Relaxed crystal structures

BaMgSn (P4/nmm), relaxed in PBEsol:
{"group": "P4/nmm", "origin": 2, "cell": {"a": 4.876, "c": 8.073}, "sites": [["Ba", "2c", 0.25, 0.25, 0.6681], ["Mg", "2a", 0.75, 0.25, 0], ["Sn", "2c", 0.25, 0.25, 0.2146]]}

Ba3CaMg2Sn3 (P4/nmm), relaxed in r2SCAN:
{"group": "P4/nmm", "origin": 2, "cell": {"a": 5.044, "c": 24.819}, "sites": [["Ca", "2a", 0.75, 0.25, 0], ["Mg", "4f", 0.75, 0.25, 0.338], ["Sn", "2c", 0.25, 0.25, 0.0811], ["Ba", "2c", 0.25, 0.25, 0.2298], ["Sn", "2c", 0.25, 0.25, 0.4061], ["Ba", "2c", 0.25, 0.25, 0.5556], ["Sn", "2c", 0.25, 0.25, 0.7295], ["Ba", "2c", 0.25, 0.25, 0.8757]]}

Ba3Mg2Sn3 (Cmcm), relaxed in r2SCAN:
{"group": "Cmcm", "cell": {"a": 5.037, "b": 45.308, "c": 4.903}, "sites": [["Ba", "4c", 0, 0.0384, 0.25], ["Ba", "4c", 0, 0.3988, 0.25], ["Ba", "4c", 0, 0.2196, 0.25], ["Mg", "4c", 0, 0.8399, 0.25], ["Mg", "4c", 0, 0.6604, 0.25], ["Sn", "4c", 0, 0.4804, 0.25], ["Sn", "4c", 0, 0.1223, 0.25], ["Sn", "4c", 0, 0.3019, 0.25]]}

Ba3MgSn3 (Pmmn), relaxed in r2SCAN:
{"group": "Pmmn", "origin": 2, "cell": {"a": 5.169, "b": 4.835, "c": 20.827}, "sites": [["Ba", "2a", 0.25, 0.25, 0.8725], ["Ba", "2a", 0.25, 0.25, 0.2641], ["Ba", "2b", 0.25, 0.75, 0.4296], ["Mg", "2b", 0.25, 0.75, 0.0011], ["Sn", "2a", 0.25, 0.25, 0.0825], ["Sn", "2a", 0.25, 0.25, 0.6955], ["Sn", "2b", 0.25, 0.75, 0.6091]]}

BaCa2Sn3 (Cmcm), relaxed in r2SCAN:
{"group": "Cmcm", "cell": {"a": 4.984, "b": 35.798, "c": 4.496}, "sites": [["Ca", "4c", 0, 0.0416, 0.25], ["Ca", "4c", 0, 0.3826, 0.25], ["Ba", "4c", 0, 0.7105, 0.25], ["Sn", "4c", 0, 0.4734, 0.25], ["Sn", "4c", 0, 0.131, 0.25], ["Sn", "4c", 0, 0.8166, 0.25]]}

BaCaSn2 (P21/m), relaxed in r2SCAN:
{"group": "P2_1/m", "cell": {"a": 10.253, "b": 4.534, "c": 6.542, "beta": 113.06}, "sites": [["Ba", "2e", 0.0698, 0.25, 0.2752], ["Ca", "2e", 0.5649, 0.25, 0.2579], ["Sn", "2e", 0.6898, 0.25, 0.823], ["Sn", "2e", 0.231, 0.25, 0.8619]]}

BaCaSn2 (Pmn21), relaxed in r2SCAN:
{"group": "Pmn2_1", "cell": {"a": 4.519, "b": 9.52, "c": 6.472}, "sites": [["Ba", "2a", 0, 0.9305, 0.125], ["Ca", "2a", 0, 0.4373, 0.3869], ["Sn", "2a", 0, 0.7701, 0.6422], ["Sn", "2a", 0, 0.3086, 0.8788]]}
